Relaxed structures: Cmcm YGe(001) on P-31m CaSb2O6(10-12)

5 cells of YGe(001) on 2 of CaSb2O6(10-12), with [010] along [1-210]; the film is strained by −1.7% and −2.9% in the plane and +2.0% along its normal. The learned potential PET-MAD placed the film on the substrate, for up to three pairs of terminations. DFT then relaxed up to 6 Å on each side of the interface, with the rest of the substrate held and the rest of the film rigid, and the same atoms of each slab alone.

The interface (18 Ca, 30 Ge, 108 O, 36 Sb and 30 Y atoms), relaxed in r2SCAN+rVV10:
222
Lattice="-10.5058 0 0 -5.2529 -10.3765 0 0 0 46.08" pbc="T T F"
O -10.041 -5.727 7.083
O -4.788 -5.727 7.083
O -10.964 -9.101 7.251
O -5.711 -9.101 7.251
Sb -10.195 -7.52 7.854
Sb -4.943 -7.52 7.854
O -12.156 -3.871 7.86
O -6.903 -3.871 7.86
Ca -10.571 -0.711 8.275
Ca -5.318 -0.711 8.275
O -9.572 -2.89 8.411
O -4.319 -2.89 8.411
O -13.768 -7.97 8.461
O -8.515 -7.97 8.461
Sb -10.56 -4.646 8.697
Sb -5.308 -4.646 8.697
O -11.179 -6.523 9.234
O -5.926 -6.523 9.234
O -7.265 -1.375 9.271
O -2.012 -1.375 9.271
Sb -7.906 -3.291 9.45
Sb -2.653 -3.291 9.45
O -8.887 -4.994 9.748
O -3.634 -4.994 9.748
O -14.819 -10.353 10.176
O -9.566 -10.353 10.176
Ca -13.12 -7.086 10.375
Ca -7.867 -7.086 10.375
O -11.492 -3.932 10.359
O -6.239 -3.932 10.359
O -12.154 -9.312 10.738
O -6.901 -9.312 10.738
Sb -7.89 -0.648 11.031
Sb -2.637 -0.648 11.031
O -8.596 -2.498 11.175
O -3.343 -2.498 11.175
O -9.808 -7.851 11.57
O -4.555 -7.851 11.57
Sb -10.514 -9.699 11.798
Sb -5.262 -9.699 11.798
O -6.225 -1.058 12.051
O -0.972 -1.058 12.051
O -12.153 -6.352 12.373
O -6.9 -6.352 12.373
Ca -10.522 -3.212 12.447
Ca -5.269 -3.212 12.447
O -14.098 -10.36 12.667
O -8.846 -10.36 12.667
O -9.54 -5.322 12.941
O -4.287 -5.322 12.941
Sb -10.506 -7.038 13.244
Sb -5.253 -7.038 13.244
O -11.2 -8.892 13.472
O -5.947 -8.892 13.472
O -12.438 -3.854 13.746
O -7.185 -3.854 13.746
Sb -13.132 -5.708 13.973
Sb -7.879 -5.708 13.973
O -14.098 -7.425 14.277
O -8.846 -7.425 14.277
O -9.54 -2.387 14.55
O -4.287 -2.387 14.55
Ca -13.132 -9.567 14.703
Ca -7.879 -9.567 14.703
O -11.472 -6.371 14.855
O -6.219 -6.371 14.855
O -6.913 -1.333 15.128
O -1.66 -1.333 15.128
Sb -7.879 -3.049 15.432
Sb -2.626 -3.049 15.432
O -8.573 -4.904 15.659
O -3.32 -4.904 15.659
O -15.065 -10.242 15.933
O -9.812 -10.242 15.933
Sb -10.506 -1.72 16.161
Sb -5.253 -1.72 16.161
O -11.472 -3.436 16.464
O -6.219 -3.436 16.464
O -12.166 -8.775 16.738
O -6.913 -8.775 16.738
Ca -10.506 -5.578 16.89
Ca -5.253 -5.578 16.89
O -8.846 -2.382 17.042
O -3.593 -2.382 17.042
O -9.54 -7.721 17.316
O -4.287 -7.721 17.316
Sb -10.506 -9.437 17.619
Sb -5.253 -9.437 17.619
O -5.947 -0.915 17.847
O -0.694 -0.915 17.847
O -12.438 -6.253 18.121
O -7.185 -6.253 18.121
Sb -13.132 -8.108 18.348
Sb -7.879 -8.108 18.348
O -14.099 -9.824 18.651
O -8.846 -9.824 18.651
O -9.54 -4.786 18.925
O -4.287 -4.786 18.925
Ca -7.879 -1.59 19.077
Ca -2.626 -1.59 19.077
O -11.472 -8.77 19.23
O -6.219 -8.77 19.23
O -12.166 -3.732 19.503
O -6.913 -3.732 19.503
Sb -13.132 -5.448 19.806
Sb -7.879 -5.448 19.806
O -13.826 -7.303 20.034
O -8.573 -7.303 20.034
O -9.812 -2.264 20.308
O -4.559 -2.264 20.308
Sb -10.506 -4.119 20.536
Sb -5.253 -4.119 20.536
O -11.472 -5.835 20.839
O -6.219 -5.835 20.839
O -6.893 -0.805 21.064
O -1.697 -0.735 21.147
Ca -10.481 -7.949 21.274
Ca -5.248 -7.941 21.304
O -8.841 -4.774 21.419
O -3.604 -4.796 21.412
O -14.839 -10.114 21.705
O -9.559 -10.075 21.751
Sb -10.555 -1.47 21.972
Sb -5.231 -1.458 21.986
O -11.232 -3.316 22.197
O -5.93 -3.319 22.229
O -12.46 -8.657 22.42
O -7.104 -8.604 22.623
Sb -7.892 -0.149 22.634
Sb -2.647 -0.068 22.794
O -8.885 -1.847 23.013
O -3.603 -1.807 23.046
O -9.402 -7.093 23.328
O -4.322 -7.199 23.416
Ca -7.893 -4.013 23.421
Ca -2.691 -3.97 23.484
O -6.283 -0.875 23.543
O -1.009 -0.889 23.608
O -12.154 -6.088 23.818
Sb -13.093 -7.822 24.114
O -6.87 -6.025 24.202
Sb -7.824 -7.801 24.337
O -13.672 -9.767 24.396
O -8.463 -9.668 24.518
O -9.801 -4.528 24.642
Sb -10.472 -6.38 24.84
O -4.3 -4.749 24.933
O -11.405 -8.146 25.111
Sb -5.15 -6.442 25.161
Ca -5.276 -10.206 25.345
O -6.188 -8.163 25.394
O -1.938 -3.621 25.624
Ca -6.241 -0.021 25.659
O -13.989 -7.477 25.816
O -8.91 -7.139 25.886
Sb -10.665 -3.603 26.359
O -7.374 -1.826 26.543
O -10.904 -5.644 26.639
O -4.68 -0.915 26.84
Y -3.455 -4.439 27.004
O -5.083 -6.104 27.107
O -15.034 -10.059 27.35
Sb -5.81 -2.524 27.68
Y -4.139 -8.051 27.99
Y -9.378 -6.547 28.128
Y -8.858 -1.429 28.085
Y -3.883 -0.137 28.585
Ge -7.707 -4.301 28.743
Ge -1.684 -2.084 28.733
Ge -7.183 -8.315 28.796
Ge -12.097 -9.873 28.858
Ge -12.404 -6.297 28.874
Y -6.248 -10.342 30.712
Y -6.371 -6.157 30.659
Y -11.568 -4.135 30.669
Y -6.364 -2.068 30.727
Ge -13.728 -10.227 30.783
Ge -8.582 -8.252 30.848
Ge -3.313 -2.134 30.755
Y -11.513 -8.154 30.92
Ge -3.354 -6.169 30.857
Ge -8.659 -4.074 30.962
Y -9.209 -10.352 32.845
Ge -12.119 -10.323 32.824
Ge -6.871 -8.235 32.786
Ge -6.849 -4.126 32.798
Ge -1.618 -2.027 32.793
Y -14.506 -8.237 32.869
Y -9.239 -6.171 32.906
Ge -12.17 -6.133 32.862
Y -3.987 -4.084 32.859
Y -9.233 -1.992 32.871
Ge -13.915 -10.32 34.85
Y -6.323 -10.319 34.874
Y -11.576 -8.244 34.874
Ge -8.662 -8.244 34.85
Y -6.323 -6.169 34.874
Ge -3.409 -6.169 34.85
Y -11.576 -4.093 34.874
Ge -8.662 -4.094 34.85
Y -6.323 -2.018 34.874
Ge -3.409 -2.018 34.85
Ge -12.123 -10.321 36.925
Y -9.211 -10.318 36.907
Y -14.464 -8.243 36.907
Ge -6.87 -8.246 36.925
Ge -12.123 -6.17 36.925
Y -9.211 -6.167 36.907
Ge -6.87 -4.095 36.925
Y -3.958 -4.092 36.907
Y -9.211 -2.017 36.907
Ge -1.617 -2.02 36.925
Ge -13.7 -10.319 38.942
Y -6.333 -10.32 38.922
Y -11.586 -8.245 38.922
Ge -8.447 -8.243 38.942
Y -6.333 -6.169 38.922
Ge -3.194 -6.168 38.942
Y -11.586 -4.094 38.922
Ge -8.447 -4.093 38.942
Y -6.333 -2.019 38.922
Ge -3.194 -2.017 38.942

The strained slab of Cmcm YGe(001) alone (30 Ge and 30 Y atoms), relaxed in r2SCAN+rVV10:
60
Lattice="-10.5058 0 0 -5.2529 -10.3765 0 0 0 24" pbc="T T F"
Ge -12.362 -10.27 6.912
Ge -7.109 -8.195 6.912
Ge -12.362 -6.12 6.912
Ge -7.109 -4.044 6.912
Ge -1.856 -1.969 6.912
Y -9.248 -10.273 6.958
Y -14.501 -8.197 6.958
Y -9.248 -6.122 6.958
Y -3.995 -4.047 6.958
Y -9.248 -1.972 6.958
Ge -13.895 -10.279 8.93
Ge -8.642 -8.204 8.93
Ge -3.389 -6.128 8.93
Ge -8.642 -4.053 8.93
Ge -3.389 -1.978 8.93
Y -6.325 -10.277 8.96
Y -11.578 -8.201 8.96
Y -6.325 -6.126 8.96
Y -11.578 -4.051 8.96
Y -6.325 -1.975 8.96
Ge -12.073 -10.272 11.014
Y -9.197 -10.274 10.997
Y -14.45 -8.199 10.997
Ge -6.82 -8.197 11.014
Ge -12.072 -6.122 11.014
Y -9.197 -6.123 10.997
Ge -6.82 -4.046 11.014
Y -3.945 -4.048 10.997
Y -9.197 -1.973 10.997
Ge -1.567 -1.971 11.014
Ge -13.863 -10.276 12.984
Y -6.271 -10.276 13.008
Y -11.524 -8.201 13.008
Ge -8.61 -8.201 12.984
Y -6.271 -6.125 13.008
Ge -3.357 -6.125 12.984
Y -11.524 -4.05 13.008
Ge -8.61 -4.05 12.984
Y -6.271 -1.975 13.008
Ge -3.357 -1.975 12.984
Y -9.159 -10.275 15.04
Y -14.412 -8.199 15.04
Y -9.159 -6.124 15.04
Y -3.906 -4.049 15.04
Y -9.159 -1.973 15.04
Ge -12.071 -10.278 15.058
Ge -6.818 -8.202 15.058
Ge -12.071 -6.127 15.058
Ge -6.818 -4.052 15.058
Ge -1.565 -1.976 15.058
Ge -13.648 -10.275 17.076
Y -6.281 -10.277 17.055
Y -11.534 -8.201 17.055
Ge -8.395 -8.2 17.076
Y -6.281 -6.126 17.055
Ge -3.142 -6.125 17.076
Y -11.534 -4.051 17.055
Ge -8.395 -4.049 17.076
Y -6.281 -1.975 17.055
Ge -3.142 -1.974 17.076
